Relaxed structures: Pm-3n V3Sb(110) on P4/nmm LaSF(001)

3 cells of V3Sb(110) on 6 of LaSF(001), with [1-11] along [100]; the film is strained by +1.0% and −4.8% in the plane and +1.9% along its normal. The learned potential PET-MAD placed the film on the substrate, for up to three pairs of terminations. DFT then relaxed up to 6 Å on each side of the interface, with the rest of the substrate held and the rest of the film rigid, and the same atoms of each slab alone.

The interface (36 F, 36 La, 36 S, 24 Sb and 72 V atoms), relaxed in r2SCAN+rVV10:
204
Lattice="8.0772 0 0 0 12.1158 0 0 0 48" pbc="T T F"
S 2.022 0.001 7.164
S 6.06 0.001 7.164
S 2.022 4.04 7.164
S 6.06 4.04 7.164
S 2.022 8.078 7.164
S 6.06 8.078 7.164
La 0.004 2.014 8.06
La 4.043 2.014 8.06
La 0.004 6.053 8.06
La 4.043 6.053 8.06
La 0.004 10.092 8.06
La 4.043 10.092 8.06
F 2.022 2.016 9.675
F 6.06 2.016 9.675
F 0.006 4.034 9.677
F 4.044 4.034 9.677
F 2.022 6.054 9.675
F 6.06 6.054 9.675
F 0.006 8.072 9.677
F 4.044 8.072 9.677
F 2.022 10.093 9.675
F 6.06 10.093 9.675
F 0.006 12.111 9.677
F 4.044 12.111 9.677
La 2.022 4.037 11.281
La 6.06 4.037 11.281
La 2.022 8.076 11.281
La 6.06 8.076 11.281
La 2.022 12.114 11.281
La 6.06 12.114 11.281
S 0 2.019 12.104
S 4.039 2.019 12.104
S 0 6.058 12.104
S 4.039 6.058 12.104
S 0 10.097 12.104
S 4.039 10.097 12.104
S 2.019 0 14.21
S 6.058 0 14.21
S 2.019 4.039 14.21
S 6.058 4.039 14.21
S 2.019 8.077 14.21
S 6.058 8.077 14.21
La 0 2.019 15.032
La 4.039 2.019 15.032
La 0 6.058 15.032
La 4.039 6.058 15.032
La 0 10.097 15.032
La 4.039 10.097 15.032
F 0 0 16.623
F 4.039 0 16.623
F 2.019 2.019 16.623
F 6.058 2.019 16.623
F 0 4.039 16.623
F 4.039 4.039 16.623
F 2.019 6.058 16.623
F 6.058 6.058 16.623
F 0 8.077 16.623
F 4.039 8.077 16.623
F 2.019 10.097 16.623
F 6.058 10.097 16.623
La 2.019 0 18.215
La 6.058 0 18.215
La 2.019 4.039 18.215
La 6.058 4.039 18.215
La 2.019 8.077 18.215
La 6.058 8.077 18.215
S 0 2.019 19.037
S 4.039 2.019 19.037
S 0 6.058 19.037
S 4.039 6.058 19.037
S 0 10.097 19.037
S 4.039 10.097 19.037
S 2.019 0 21.142
S 6.058 0 21.142
S 2.019 4.039 21.142
S 6.058 4.039 21.142
S 2.019 8.077 21.142
S 6.058 8.077 21.142
La 0.005 2.03 21.906
La 4.035 6.07 21.927
La 4.063 10.087 21.945
La 8.046 10.099 21.928
La 4.04 2.023 21.964
La 8.07 6.06 21.975
F 4.105 12.067 23.446
F 1.924 2.04 23.501
F 3.991 4.138 23.525
F 1.948 10.081 23.506
F 8.074 0.022 23.595
F 6.256 2.04 23.634
F 8.049 3.997 23.627
F 2.043 6.029 23.563
F 4.074 8.031 23.592
F 8.036 8.133 23.565
F 6.01 6.137 23.663
F 6.109 10.12 23.708
La 2.007 8.058 24.99
La 2.069 12.099 24.97
La 5.959 4.12 25.082
La 6.18 0.071 25.24
La 1.975 3.964 25.214
La 6.06 8.161 25.377
S 4.051 1.976 25.527
S 3.845 10.109 25.835
S 0.094 6.116 25.88
S 0.13 10.206 26.254
S 3.774 5.939 26.38
S 0.531 1.76 26.506
V 4.471 2.06 27.719
V 1.663 6.306 27.746
V 2.144 10.134 27.706
V 7.009 2.753 27.801
V 7.086 5.753 27.88
V 4.718 10.535 27.871
V 7.271 10.24 28.443
V 0.639 0.291 28.462
V 1.871 2.433 28.515
V 3.384 4.344 28.506
V 4.664 6.522 28.513
V 6.021 8.351 28.756
V 5.892 0.668 29.198
V 0.569 7.84 29.269
V 3.27 8.86 29.298
V 3.305 11.936 29.288
V 5.892 3.897 29.381
V 0.52 4.792 29.351
Sb 3.918 2.289 30.332
Sb 7.92 2.276 30.282
Sb 2.58 6.344 30.294
Sb 1.241 10.373 30.259
Sb 6.634 6.332 30.422
Sb 5.289 10.386 30.408
V 1.891 0.746 31.175
V 1.898 3.842 31.206
V 4.581 4.788 31.231
V 4.596 7.887 31.235
V 7.329 8.816 31.218
V 7.307 11.93 31.194
V 4.597 0.291 32.043
V 1.906 8.37 32.022
V 5.945 2.308 32.133
V 7.303 4.295 32.058
V 0.59 6.345 32.14
V 3.237 10.392 32.124
V 0.574 1.839 32.888
V 3.236 2.784 32.913
V 3.26 5.885 32.913
V 5.971 9.91 32.944
V 0.556 10.855 32.886
V 5.927 6.831 32.951
Sb 2.583 0.291 33.835
Sb 6.62 0.292 33.834
Sb 1.236 4.33 33.834
Sb 5.276 4.329 33.835
Sb 3.928 8.369 33.834
Sb 7.968 8.368 33.835
V 4.6 1.84 34.742
V 7.298 2.78 34.74
V 7.292 5.879 34.742
V 1.913 6.818 34.74
V 1.908 9.918 34.742
V 4.606 10.857 34.74
V 0.563 0.293 35.636
V 1.907 2.312 35.562
V 3.255 4.331 35.636
V 4.6 6.351 35.562
V 5.947 8.37 35.636
V 7.292 10.39 35.562
V 5.944 0.764 36.453
V 5.95 3.858 36.454
V 0.559 4.803 36.453
V 0.565 7.896 36.454
V 3.252 8.842 36.453
V 3.258 11.935 36.454
Sb 3.926 2.314 37.336
Sb 7.968 2.308 37.336
Sb 2.583 6.347 37.336
Sb 6.618 6.353 37.336
Sb 1.233 10.391 37.336
Sb 5.276 10.386 37.336
V 1.876 0.788 38.29
V 1.941 3.834 38.292
V 4.568 4.827 38.29
V 4.633 7.873 38.292
V 7.26 8.866 38.29
V 7.325 11.911 38.292
V 4.598 0.292 39.007
V 7.29 4.331 39.007
V 1.906 8.37 39.007
V 5.947 2.312 39.104
V 0.562 6.351 39.104
V 3.254 10.389 39.104
V 0.5 1.857 39.948
V 3.193 5.896 39.948
V 5.885 9.934 39.948
V 3.313 2.765 39.951
V 6.005 6.803 39.951
V 0.621 10.842 39.951
Sb 2.614 0.299 40.897
Sb 6.585 0.284 40.896
Sb 1.2 4.323 40.896
Sb 5.307 4.338 40.897
Sb 3.893 8.361 40.896
Sb 7.999 8.376 40.897

The strained slab of Pm-3n V3Sb(110) alone (24 Sb and 72 V atoms), relaxed in r2SCAN+rVV10:
96
Lattice="8.0772 0 0 0 12.1158 0 0 0 26.88" pbc="T T F"
V 4.446 1.884 6.873
V 7.418 2.773 6.872
V 7.137 5.922 6.872
V 2.028 6.804 6.872
V 1.75 9.955 6.873
V 4.725 10.849 6.872
V 1.9 2.346 7.715
V 4.593 6.383 7.715
V 7.285 10.421 7.714
V 0.56 0.325 7.761
V 3.253 4.363 7.76
V 5.946 8.401 7.761
V 5.917 0.824 8.224
V 5.961 3.859 8.225
V 0.534 4.864 8.222
V 0.577 7.899 8.227
V 3.226 8.903 8.223
V 3.269 11.937 8.227
Sb 3.957 2.314 9.438
Sb 7.921 2.371 9.438
Sb 2.537 6.41 9.438
Sb 6.65 6.352 9.438
Sb 1.265 10.392 9.438
Sb 5.229 10.447 9.438
V 1.88 0.803 10.29
V 1.922 3.882 10.291
V 4.572 4.841 10.29
V 4.615 7.92 10.291
V 7.265 8.879 10.291
V 7.307 11.959 10.291
V 4.593 0.323 11.126
V 7.285 4.361 11.127
V 1.9 8.4 11.126
V 5.939 2.342 11.239
V 0.554 6.381 11.239
V 3.247 10.42 11.239
V 0.579 1.863 12.006
V 3.222 2.822 12.006
V 3.271 5.902 12.006
V 5.914 6.861 12.006
V 5.963 9.94 12.006
V 0.53 10.899 12.006
Sb 2.574 0.323 12.918
Sb 6.611 0.324 12.916
Sb 1.226 4.363 12.916
Sb 5.266 4.361 12.918
Sb 3.919 8.401 12.916
Sb 7.959 8.4 12.918
V 4.591 1.873 13.825
V 7.289 2.812 13.823
V 7.283 5.911 13.825
V 1.904 6.85 13.823
V 1.899 9.95 13.825
V 4.596 10.889 13.823
V 1.898 2.345 14.644
V 4.591 6.383 14.644
V 7.283 10.422 14.644
V 0.553 0.325 14.719
V 3.246 4.364 14.719
V 5.938 8.402 14.719
V 5.935 0.797 15.535
V 5.941 3.89 15.537
V 0.55 4.835 15.535
V 0.556 7.928 15.537
V 3.242 8.874 15.535
V 3.249 11.967 15.537
Sb 3.917 2.346 16.418
Sb 7.959 2.341 16.418
Sb 2.574 6.379 16.418
Sb 6.609 6.385 16.418
Sb 1.224 10.424 16.418
Sb 5.267 10.418 16.418
V 1.867 0.821 17.372
V 1.932 3.866 17.374
V 4.559 4.859 17.372
V 4.624 7.905 17.374
V 7.251 8.898 17.372
V 7.316 11.944 17.374
V 4.589 0.325 18.09
V 7.281 4.363 18.09
V 1.897 8.402 18.09
V 5.938 2.344 18.187
V 0.553 6.383 18.187
V 3.245 10.421 18.187
V 0.491 1.889 19.03
V 3.304 2.797 19.034
V 3.184 5.928 19.03
V 5.996 6.835 19.034
V 5.876 9.966 19.03
V 0.612 10.874 19.034
Sb 2.605 0.331 19.98
Sb 6.576 0.316 19.979
Sb 1.191 4.355 19.979
Sb 5.298 4.37 19.98
Sb 3.883 8.393 19.979
Sb 7.99 8.408 19.98

The interface (36 F, 36 La, 36 S, 24 Sb and 72 V atoms), relaxed in r2SCAN+rVV10:
204
Lattice="8.0772 0 0 0 12.1158 0 0 0 48" pbc="T T F"
S 2.022 0.001 6.661
S 6.06 0.001 6.661
S 2.022 4.04 6.661
S 6.06 4.04 6.661
S 2.022 8.078 6.661
S 6.06 8.078 6.661
La 0.004 2.014 7.556
La 4.043 2.014 7.556
La 0.004 6.053 7.556
La 4.043 6.053 7.556
La 0.004 10.092 7.556
La 4.043 10.092 7.556
F 2.022 2.016 9.172
F 6.06 2.016 9.172
F 0.006 4.034 9.174
F 4.044 4.034 9.174
F 2.022 6.054 9.172
F 6.06 6.054 9.172
F 0.006 8.072 9.174
F 4.044 8.072 9.174
F 2.022 10.093 9.172
F 6.06 10.093 9.172
F 0.006 12.111 9.174
F 4.044 12.111 9.174
La 2.022 4.037 10.778
La 6.06 4.037 10.778
La 2.022 8.076 10.778
La 6.06 8.076 10.778
La 2.022 12.114 10.778
La 6.06 12.114 10.778
S 0 2.019 11.601
S 4.039 2.019 11.601
S 0 6.058 11.601
S 4.039 6.058 11.601
S 0 10.097 11.601
S 4.039 10.097 11.601
S 2.019 0 13.707
S 6.058 0 13.707
S 2.019 4.039 13.707
S 6.058 4.039 13.707
S 2.019 8.077 13.707
S 6.058 8.077 13.707
La 0 2.019 14.529
La 4.039 2.019 14.529
La 0 6.058 14.529
La 4.039 6.058 14.529
La 0 10.097 14.529
La 4.039 10.097 14.529
F 0 0 16.12
F 4.039 0 16.12
F 2.019 2.019 16.12
F 6.058 2.019 16.12
F 0 4.039 16.12
F 4.039 4.039 16.12
F 2.019 6.058 16.12
F 6.058 6.058 16.12
F 0 8.077 16.12
F 4.039 8.077 16.12
F 2.019 10.097 16.12
F 6.058 10.097 16.12
La 2.019 0 17.712
La 6.058 0 17.712
La 2.019 4.039 17.712
La 6.058 4.039 17.712
La 2.019 8.077 17.712
La 6.058 8.077 17.712
S 0 2.019 18.534
S 4.039 2.019 18.534
S 0 6.058 18.534
S 4.039 6.058 18.534
S 0 10.097 18.534
S 4.039 10.097 18.534
S 2.019 0 20.639
S 6.058 0 20.639
S 2.019 4.039 20.639
S 6.058 4.039 20.639
S 2.019 8.077 20.639
S 6.058 8.077 20.639
La 0.007 2.01 21.401
La 4.015 1.983 21.366
La 8.055 6.079 21.387
La 4.021 10.091 21.44
La 4.089 6.062 21.529
La 0.021 10.074 21.469
F 4.071 3.834 22.93
F 6.057 2.052 22.975
F 8.031 4.044 23.017
F 1.863 6.089 22.997
F 3.931 12.114 23.03
F 1.975 1.904 23.089
F 6.26 6.105 23.075
F 4.11 8.211 23.065
F 0.006 8.139 23.19
F 6.155 10.041 23.193
F 1.977 10.127 23.188
F 0.042 12.009 23.186
La 2.016 3.997 24.338
La 5.954 0.071 24.375
La 6.074 4.021 24.605
La 2.111 8.034 24.585
La 1.949 0 24.925
S 4.068 5.891 24.94
La 6.124 8.065 24.871
S 7.949 2.066 25.471
S 4.09 2.001 25.584
S 4.048 10.335 25.589
S 0.05 6.043 25.83
S 0.364 9.629 26.174
Sb 3.897 7.698 27.31
Sb 1.793 3.683 27.384
Sb 6.55 11.965 27.387
V 4.465 1.781 28.037
V 7.728 2.157 28.019
V 4.56 10.226 28.004
V 7.355 5.607 28.097
V 1.762 9.418 28.082
V 1.811 6.3 28.152
V 7.418 9.789 28.762
V 5.96 7.747 29.05
V 2.006 1.651 29.094
V 4.655 5.849 29.075
V 0.61 11.886 29.098
V 3.442 3.865 29.325
V 6.024 3.288 29.574
V 0.546 4.27 29.708
V 0.572 7.372 29.695
V 3.282 11.401 29.669
V 5.928 0.294 29.831
V 3.247 8.358 29.836
Sb 7.983 1.81 30.739
Sb 1.252 9.857 30.735
Sb 5.329 9.871 30.656
Sb 4.013 1.759 30.799
Sb 6.689 5.775 30.764
Sb 2.554 5.883 30.763
V 1.94 0.229 31.62
V 1.971 3.335 31.628
V 4.613 4.296 31.631
V 4.654 7.383 31.612
V 7.306 8.3 31.638
V 7.318 11.428 31.613
V 4.652 11.846 32.436
V 7.337 3.787 32.457
V 1.939 7.866 32.455
V 3.306 9.857 32.519
V 6.012 1.773 32.558
V 0.595 5.818 32.57
V 0.601 1.308 33.344
V 3.298 2.252 33.346
V 3.293 5.347 33.344
V 5.99 6.29 33.346
V 5.986 9.386 33.344
V 0.606 10.329 33.346
Sb 1.275 3.801 34.251
Sb 5.315 3.8 34.252
Sb 3.968 7.84 34.251
Sb 8.008 7.838 34.252
Sb 2.623 11.877 34.252
Sb 6.66 11.878 34.251
V 4.639 1.311 35.159
V 7.338 2.25 35.157
V 7.332 5.349 35.159
V 1.953 6.289 35.157
V 1.947 9.388 35.159
V 4.645 10.327 35.157
V 1.944 1.78 35.94
V 4.637 5.819 35.94
V 7.329 9.858 35.94
V 3.296 3.802 36.028
V 5.989 7.84 36.028
V 0.604 11.879 36.028
V 5.987 0.238 36.885
V 5.993 3.321 36.858
V 0.603 4.276 36.885
V 0.608 7.359 36.858
V 3.295 8.315 36.885
V 3.3 11.398 36.858
Sb 3.941 1.79 37.729
Sb 8.027 1.772 37.73
Sb 2.643 5.811 37.73
Sb 6.633 5.829 37.729
Sb 5.335 9.849 37.73
Sb 1.248 9.868 37.729
V 1.911 0.246 38.75
V 4.604 4.285 38.75
V 7.296 8.324 38.75
V 1.961 3.319 38.839
V 4.653 7.357 38.839
V 7.346 11.396 38.839
V 7.367 3.809 39.417
V 1.982 7.848 39.417
V 4.674 11.886 39.417
V 5.985 1.823 39.47
V 0.6 5.862 39.47
V 3.293 9.9 39.47
V 0.451 1.113 40.288
V 3.412 2.152 40.338
V 3.144 5.151 40.288
V 6.105 6.19 40.338
V 5.836 9.19 40.288
V 0.72 10.229 40.338
Sb 5.36 3.764 41.376
Sb 8.052 7.803 41.376
Sb 2.667 11.841 41.376

The strained slab of Pm-3n V3Sb(110) alone (24 Sb and 72 V atoms), relaxed in r2SCAN+rVV10:
96
Lattice="8.0772 0 0 0 12.1158 0 0 0 28" pbc="T T F"
Sb 1.324 3.681 6.86
Sb 4.017 7.72 6.86
Sb 6.709 11.758 6.86
V 4.421 0.967 7.925
V 7.494 2.035 7.893
V 7.114 5.006 7.925
V 2.109 6.074 7.893
V 1.729 9.044 7.925
V 4.801 10.113 7.893
V 1.929 1.799 8.785
V 3.365 3.814 8.813
V 4.622 5.838 8.785
V 6.058 7.853 8.813
V 7.314 9.876 8.785
V 0.673 11.891 8.813
V 6.035 3.298 9.411
V 0.65 7.337 9.411
V 3.343 11.375 9.411
V 5.937 0.207 9.48
V 0.552 4.245 9.48
V 3.245 8.284 9.48
Sb 3.996 1.759 10.492
Sb 7.971 1.757 10.518
Sb 2.586 5.795 10.518
Sb 6.688 5.797 10.492
Sb 1.303 9.836 10.492
Sb 5.278 9.834 10.518
V 1.938 0.217 11.374
V 1.959 3.286 11.377
V 4.63 4.256 11.374
V 4.652 7.324 11.377
V 7.323 8.295 11.374
V 7.344 11.363 11.377
V 7.333 3.777 12.195
V 1.948 7.816 12.195
V 4.64 11.854 12.195
V 5.982 1.756 12.307
V 0.598 5.795 12.307
V 3.29 9.834 12.307
V 0.602 1.285 13.093
V 3.299 2.229 13.094
V 3.294 5.324 13.093
V 5.991 6.267 13.094
V 5.986 9.362 13.093
V 0.606 10.306 13.094
Sb 1.276 3.778 13.999
Sb 5.316 3.777 14
Sb 3.968 7.817 13.999
Sb 8.008 7.815 14
Sb 2.623 11.854 14
Sb 6.661 11.855 13.999
V 4.64 1.288 14.908
V 7.338 2.227 14.906
V 7.333 5.326 14.908
V 1.953 6.266 14.906
V 1.948 9.365 14.908
V 4.646 10.304 14.906
V 1.945 1.757 15.689
V 4.637 5.796 15.689
V 7.33 9.835 15.689
V 3.297 3.779 15.776
V 5.99 7.817 15.776
V 0.605 11.856 15.776
V 5.988 0.215 16.634
V 5.994 3.297 16.606
V 0.603 4.253 16.634
V 0.609 7.336 16.606
V 3.296 8.292 16.634
V 3.301 11.374 16.606
Sb 8.028 1.749 17.479
Sb 3.941 1.767 17.478
Sb 2.643 5.787 17.479
Sb 6.634 5.806 17.478
Sb 1.249 9.845 17.478
Sb 5.336 9.826 17.479
V 1.912 0.223 18.498
V 4.605 4.262 18.498
V 7.297 8.3 18.498
V 1.962 3.296 18.587
V 4.654 7.334 18.587
V 7.346 11.373 18.587
V 5.986 1.8 19.218
V 7.367 3.786 19.166
V 0.601 5.838 19.218
V 1.983 7.825 19.166
V 3.293 9.877 19.218
V 4.675 11.863 19.166
V 0.452 1.09 20.037
V 3.144 5.128 20.037
V 5.837 9.167 20.037
V 3.413 2.128 20.086
V 6.106 6.167 20.086
V 0.721 10.206 20.086
Sb 5.36 3.741 21.124
Sb 8.053 7.779 21.124
Sb 2.668 11.818 21.124
